Relaxed surfaces of Ag2TaNbO6 (P4/mmm)

Miller indices refer to the conventional cell with roughly a = 4.0 Å, c = 8.0 Å. A slab's termination, or an adsorbate's site, needn't be the most stable one. Unless it was free, the lattice is the bulk crystal's, which may come from another functional.

A (001) slab (8 Ag, 4 Nb, 24 O and 4 Ta atoms), relaxed in r2SCAN with the first 16 atoms held:
40
Lattice="3.9593 0 0 0 7.9187 0 0 0 30.7499" pbc="T T F"
O 1.98 0 13.4
O 0 1.98 13.4
Nb 1.98 1.98 13.4
O 1.98 3.959 13.4
O 0 5.939 13.4
Nb 1.98 5.939 13.4
Ag 0 0 15.37
O 1.98 1.98 15.38
Ag 0 3.959 15.37
O 1.98 5.939 15.38
O 1.98 0 17.36
O 0 1.98 17.36
Ta 1.98 1.98 17.36
O 1.98 3.959 17.36
O 0 5.939 17.36
Ta 1.98 5.939 17.36
Ag 0 1.978 6.677
O 1.98 1.978 7.388
O 0 5.939 9.236
Ta 1.98 1.977 9.285
O 1.98 3.996 9.368
O 1.98 7.882 9.373
O 0 1.979 9.483
Ta 1.98 5.936 9.565
Ag 0 0.194 11.323
Ag 0 3.756 11.322
O 1.98 1.98 11.42
O 1.98 5.937 11.393
O 1.98 5.993 19.342
O 1.98 1.902 19.358
Ag 0 7.753 19.393
Ag 0 4.214 19.479
Nb 1.98 2.078 21.185
O 1.98 3.925 21.299
O 0 5.984 21.263
O 1.98 0.063 21.542
O 0 1.991 21.51
Nb 1.98 6.101 21.484
O 1.98 5.78 23.352
Ag 0 5.601 24.04

A (110) slab (8 Ag, 4 Nb, 24 O and 4 Ta atoms), relaxed in r2SCAN with the first 16 atoms held:
40
Lattice="5.5994 0 0 0 7.9195 0 0 0 26.0987" pbc="T T F"
Ta 2.8 0 11.65
Ag 0 1.99 11.65
O 2.8 1.98 11.65
Nb 2.8 3.96 11.65
Ag 0 5.929 11.65
O 2.8 5.94 11.65
O 1.4 0 13.049
O 4.2 0 13.049
O 1.4 3.96 13.049
O 4.2 3.96 13.049
Ta 0 0 14.449
O 0 1.98 14.449
Ag 2.8 1.99 14.449
Nb 0 3.96 14.449
O 0 5.94 14.449
Ag 2.8 5.929 14.449
O 4.1 0 7.842
O 4.144 3.96 7.834
Ag 2.849 1.954 8.477
Ag 2.849 5.965 8.477
O 0.377 1.962 8.668
O 0.377 5.958 8.668
Nb 5.554 3.96 8.932
Ta 5.541 0 8.953
O 1.795 0 10.015
O 1.879 3.96 9.982
O 4.576 0 10.529
O 4.632 3.96 10.522
O 1.777 0 15.57
O 1.832 3.96 15.577
O 4.595 0 16.084
O 4.679 3.96 16.116
Ta 2.741 0 17.146
Nb 2.754 3.96 17.166
O 3.176 1.962 17.43
O 3.176 5.958 17.43
Ag 0.049 1.954 17.621
Ag 0.049 5.965 17.621
O 1.3 0 18.257
O 1.344 3.96 18.264

A (001) slab (4 Ag, 2 Nb, 12 O and 2 Ta atoms), relaxed in r2SCAN with the first 10 atoms held:
20
Lattice="3.9593 0 0 0 3.9593 0 0 0 28.7696" pbc="T T F"
O 1.98 0 11.41
O 0 1.98 11.41
Ta 1.98 1.98 11.41
Ag 0 0 13.4
O 1.98 1.98 13.389
O 1.98 0 15.37
O 0 1.98 15.37
Nb 1.98 1.98 15.37
Ag 0 0 17.339
O 1.98 1.98 17.35
O 1.98 0 7.22
O 0 1.98 7.22
Nb 1.98 1.98 7.492
O 1.98 1.98 9.33
Ag 0 0 9.4
O 1.98 0 19.309
O 0 1.98 19.309
Ta 1.98 1.98 19.505
Ag 0 0 21.218
O 1.98 1.98 21.348

A (101) slab (12 Ag, 6 Nb, 36 O and 6 Ta atoms), relaxed in r2SCAN with the first 24 atoms held:
60
Lattice="7.9187 0 0 0 8.8541 0 0 0 25.5288" pbc="T T F"
Ag 0 0.01 10.996
Ag 3.959 0.01 10.996
O 1.98 4.428 10.991
O 5.939 4.428 10.991
O 1.98 1.771 11.877
O 5.939 1.771 11.877
O 0 6.198 11.877
Ta 1.98 6.198 11.877
O 3.959 6.198 11.877
Ta 5.939 6.198 11.877
Ag 0 3.533 12.757
Ag 3.959 3.533 12.757
O 1.98 7.969 12.762
O 5.939 7.969 12.762
O 0 0.886 13.647
Nb 1.98 0.886 13.647
O 3.959 0.886 13.647
Nb 5.939 0.886 13.647
O 1.98 5.313 13.647
O 5.939 5.313 13.647
O 1.98 2.657 14.533
O 5.939 2.657 14.533
Ag 0 7.093 14.537
Ag 3.959 7.093 14.537
O 6.865 7.04 7.421
Ag 0.15 1.821 7.52
O 1.831 5.696 7.49
O 1.221 8.697 7.61
Ag 7.695 4.775 7.762
Ag 3.741 4.412 7.869
O 4.002 7.773 7.854
Ta 2.181 7.34 8.234
O 1.936 2.94 8.344
O 5.809 3.707 8.388
Ta 5.79 7.992 8.456
O 6.212 0.94 8.764
Nb 6.016 2.776 9.993
O 3.978 2.317 10.113
Nb 2.077 2.782 10.145
O 5.892 7.224 10.15
O 1.969 7.258 10.13
O 0.012 2.479 10.174
Ta 1.955 4.31 15.437
O 7.857 4.427 15.365
O 3.906 4.613 15.377
O 6.199 8.764 15.382
Ta 5.909 4.317 15.48
O 2.221 0.049 15.563
O 1.549 6.227 16.151
O 5.734 6.306 16.608
Nb 1.76 7.801 17.05
Nb 6.153 8.076 17.083
O 2.128 3.57 17.209
O 5.796 3.605 17.221
Ag 3.762 2.059 17.471
Ag 7.906 3.188 17.706
O 0.025 8.245 17.79
O 5.003 0.306 17.905
Ag 3.968 5.214 17.965
O 2.96 7.309 18.252

A (201) slab (24 Ag, 12 Nb, 72 O and 12 Ta atoms), relaxed in r2SCAN with the first 44 atoms held:
120
Lattice="7.9187 0 0 0 16.3264 0 0 0 26.4261" pbc="T T F"
Ag 0 4.792 11.291
Ag 3.959 4.792 11.291
O 1.98 12.966 11.294
O 5.939 12.966 11.294
O 1.98 6.723 11.774
O 5.939 6.723 11.774
O 0 14.886 11.774
Ta 1.98 14.886 11.774
O 3.959 14.886 11.774
Ta 5.939 14.886 11.774
O 1.98 0.48 12.254
O 5.939 0.48 12.254
Ag 0 8.654 12.257
Ag 3.959 8.654 12.257
O 0 2.401 12.734
Nb 1.98 2.401 12.734
O 3.959 2.401 12.734
Nb 5.939 2.401 12.734
O 1.98 10.564 12.734
O 5.939 10.564 12.734
O 1.98 4.322 13.214
O 5.939 4.322 13.214
Ag 0 12.475 13.212
Ag 3.959 12.475 13.212
O 0 6.243 13.694
Ta 1.98 6.243 13.694
O 3.959 6.243 13.694
Ta 5.939 6.243 13.694
O 1.98 14.406 13.694
O 5.939 14.406 13.694
Ag 0 0.011 14.177
Ag 3.959 0.011 14.177
O 1.98 8.163 14.174
O 5.939 8.163 14.174
O 1.98 1.921 14.655
O 5.939 1.921 14.655
O 0 10.084 14.655
Nb 1.98 10.084 14.655
O 3.959 10.084 14.655
Nb 5.939 10.084 14.655
Ag 0 3.832 15.132
Ag 3.959 3.832 15.132
O 1.98 12.006 15.135
O 5.939 12.006 15.135
O 5.305 15.125 6.936
Ag 7.895 7.477 7.215
O 2.751 14.753 7.291
O 0.061 15.905 7.513
Ag 1.429 9.801 7.739
Ag 6.325 9.843 7.752
O 2.349 1.56 7.935
O 5.721 1.682 7.879
O 1.966 7.666 7.915
O 5.917 7.701 7.916
Ta 6.173 16.185 8.02
Ag 4.201 13.159 8.071
Ta 1.854 16.068 8.068
Ag 7.906 12.188 8.369
O 0.056 3.101 8.661
O 5.827 11.689 8.839
O 4.01 3.509 8.893
O 2.01 11.593 8.854
Nb 2.144 3.363 8.987
Nb 6.122 3.368 8.97
O 6.16 5.188 9.232
O 1.813 5.154 9.273
Ta 2.003 7.265 9.776
Ta 5.901 7.277 9.78
O 5.919 15.609 9.811
O 3.962 6.894 9.865
O 1.904 15.654 9.882
O 7.915 7.215 9.963
O 2.142 9.085 10.342
O 5.772 9.105 10.342
Ag 3.992 0.892 10.445
Ag 0.008 0.924 10.558
O 2.008 2.699 10.71
O 6.028 2.729 10.707
Nb 2.14 11.1 10.709
Nb 6.034 11.095 10.741
O 7.9 10.917 10.802
O 3.976 11.094 10.876
O 2.075 5.59 15.59
O 5.9 5.618 15.617
O 3.911 14 15.574
O 7.889 13.985 15.558
Ta 1.947 13.835 15.657
Ta 5.931 13.834 15.67
Ag 0.036 7.819 15.937
Ag 3.951 7.826 15.85
O 5.899 15.917 15.888
O 1.865 15.92 16.059
Nb 5.931 1.245 16.634
O 4.036 1.844 16.598
O 7.909 1.826 16.617
O 1.922 9.476 16.65
O 5.934 9.46 16.59
Nb 1.878 1.309 16.66
O 0.039 5.922 17.29
Ta 2.003 5.736 17.506
Ta 5.967 5.839 17.547
O 3.988 6.219 17.451
O 1.779 13.582 17.587
O 5.93 13.683 17.56
O 2.134 4.073 18.139
Ag 3.873 13.641 18.209
Ag 7.736 15.122 18.171
O 5.823 4.244 18.326
O 6.102 0.61 18.373
O 2.162 0.961 18.428
Nb 5.814 9.298 18.434
Ag 0.291 12.142 18.426
Nb 2.239 9.094 18.479
O 6.227 7.451 18.695
Ag 4.013 3.016 18.811
O 1.86 7.267 18.761
Ag 4.07 0.104 18.896
O 4.026 9.557 18.952
O 6.715 10.637 19.128
O 1.298 10.127 19.497

A (210) slab (12 Ag, 6 Nb, 36 O and 6 Ta atoms), relaxed in r2SCAN with the first 24 atoms held:
60
Lattice="7.9195 0 0 0 8.8534 0 0 0 25.524" pbc="T T F"
Ag 1.99 1.771 10.991
Ag 5.929 1.771 10.991
O 0 6.197 10.991
O 3.96 6.197 10.991
O 0 0 11.877
O 3.96 0 11.877
Ta 0 4.427 11.877
O 1.98 4.427 11.877
Nb 3.96 4.427 11.877
O 5.94 4.427 11.877
O 0 2.656 12.762
O 3.96 2.656 12.762
Ag 1.99 7.083 12.762
Ag 5.929 7.083 12.762
Ta 0 0.885 13.647
O 1.98 0.885 13.647
Nb 3.96 0.885 13.647
O 5.94 0.885 13.647
O 0 5.312 13.647
O 3.96 5.312 13.647
Ag 1.99 3.541 14.533
Ag 5.929 3.541 14.533
O 0 7.968 14.533
O 3.96 7.968 14.533
O 3.011 1.985 7.251
O 0.959 3.827 7.601
Ag 2.004 8.757 7.563
O 5.942 2.963 7.757
Ag 5.932 6.712 7.826
Ag 2.178 5.587 8.041
O 0.124 7.118 8.307
O 3.789 7.12 8.319
Nb 4.187 2.498 8.469
Ta 7.716 2.76 8.452
O 0.197 0.979 8.889
O 4.41 0.935 9.373
O 3.704 3.602 9.944
Ta 0.054 7.851 10.03
Nb 4.009 7.836 10.092
O 2.029 8.163 10.142
O 7.71 3.453 10.157
O 6.006 7.971 10.153
O 3.762 1.925 15.353
O 5.982 6.004 15.389
O 2.042 6.17 15.369
Ta 0.086 6.301 15.404
Nb 4.05 6.349 15.515
O 7.714 1.673 15.554
O 0.401 4.377 16.169
O 4.278 4.27 16.806
Ta 0.271 2.767 17.03
Nb 3.806 2.498 17.111
O 7.745 6.999 17.21
O 4.009 7.055 17.208
Ag 6.191 8.521 17.522
Ag 1.925 7.454 17.729
O 1.99 2.332 17.767
O 4.892 1.34 17.92
Ag 6.102 5.301 17.954
O 6.989 3.126 18.29
